Relaxed crystal structures

ErNiGeH (P-3m1), relaxed in r2SCAN:
{"group": "P-3m1", "cell": {"a": 3.985, "c": 8.179}, "sites": [["Er", "1a", 0, 0, 0], ["Er", "1b", 0, 0, 0.5], ["Ni", "2d", "1/3", "2/3", 0.2407], ["Ge", "2d", "1/3", "2/3", 0.7292], ["H", "2d", "1/3", "2/3", 0.0519]]}

CrNi9Ge2 (P4/mmm), relaxed in r2SCAN:
{"group": "P4/mmm", "cell": {"a": 3.528, "c": 10.58}, "sites": [["Cr", "1a", 0, 0, 0], ["Ni", "1c", 0.5, 0.5, 0], ["Ni", "2e", 0, 0.5, 0.5], ["Ni", "2h", 0.5, 0.5, 0.3334], ["Ni", "4i", 0, 0.5, 0.1651], ["Ge", "2g", 0, 0, 0.3331]]}

Ca2Ni4Ge3P (P4mm), relaxed in r2SCAN:
{"group": "P4mm", "cell": {"a": 4, "c": 9.855}, "sites": [["Ca", "1a", 0, 0, 0], ["Ca", "1b", 0.5, 0.5, 0.4925], ["Ni", "2c", 0.5, 0, 0.2351], ["Ni", "2c", 0.5, 0, 0.7492], ["Ge", "1a", 0, 0, 0.3617], ["Ge", "1a", 0, 0, 0.6263], ["Ge", "1b", 0.5, 0.5, 0.8719], ["P", "1b", 0.5, 0.5, 0.1293]]}

Ni5GeSi (P63cm), relaxed in r2SCAN:
{"group": "P6_3cm", "cell": {"a": 6.641, "c": 12.251}, "sites": [["Ni", "2a", 0, 0, 0.955], ["Ni", "4b", "1/3", "2/3", 0.1115], ["Ni", "6c", 0.2612, 0, 0.1321], ["Ni", "6c", 0.6296, 0, 0.2295], ["Ni", "6c", 0.31, 0, 0.3349], ["Ni", "6c", 0.6313, 0, 0.4335], ["Ge", "6c", 0.6665, 0, 0.0301], ["Si", "2a", 0, 0, 0.2589], ["Si", "4b", "1/3", "2/3", 0.3098]]}

PrNi3Ge2 (C2/m), relaxed in r2SCAN:
{"group": "C2/m", "cell": {"a": 15.711, "b": 3.916, "c": 9.53, "beta": 106.88}, "sites": [["Pr", "2a", 0, 0, 0], ["Pr", "4i", 0.1559, 0, 0.7013], ["Ni", "2d", 0, 0.5, 0.5], ["Ni", "4i", 0.0511, 0, 0.3427], ["Ni", "4i", 0.214, 0, 0.3898], ["Ni", "4i", 0.3243, 0, 0.029], ["Ni", "4i", 0.3719, 0, 0.7953], ["Ge", "4i", 0.2001, 0, 0.128], ["Ge", "4i", 0.3583, 0, 0.547], ["Ge", "4i", 0.4723, 0, 0.2309]]}

PrNi3Ge2 (P6/mmm), relaxed in r2SCAN:
{"group": "P6/mmm", "cell": {"a": 5.407, "c": 3.672}, "sites": [["Pr", "1a", 0, 0, 0], ["Ni", "3g", 0.5, 0, 0.5], ["Ge", "2c", "1/3", "2/3", 0]]}
